Relaxed crystal structures

Mn5Sn7 (I4mm), relaxed in r2SCAN:
{"group": "I4mm", "cell": {"a": 8.767, "c": 6.633}, "sites": [["Mn", "2a", 0, 0, 0], ["Mn", "8d", 0.2267, 0, 0.2991], ["Sn", "2a", 0, 0, 0.5994], ["Sn", "4b", 0, 0.5, 0.043], ["Sn", "8c", 0.2157, 0.2157, 0.9664]]}
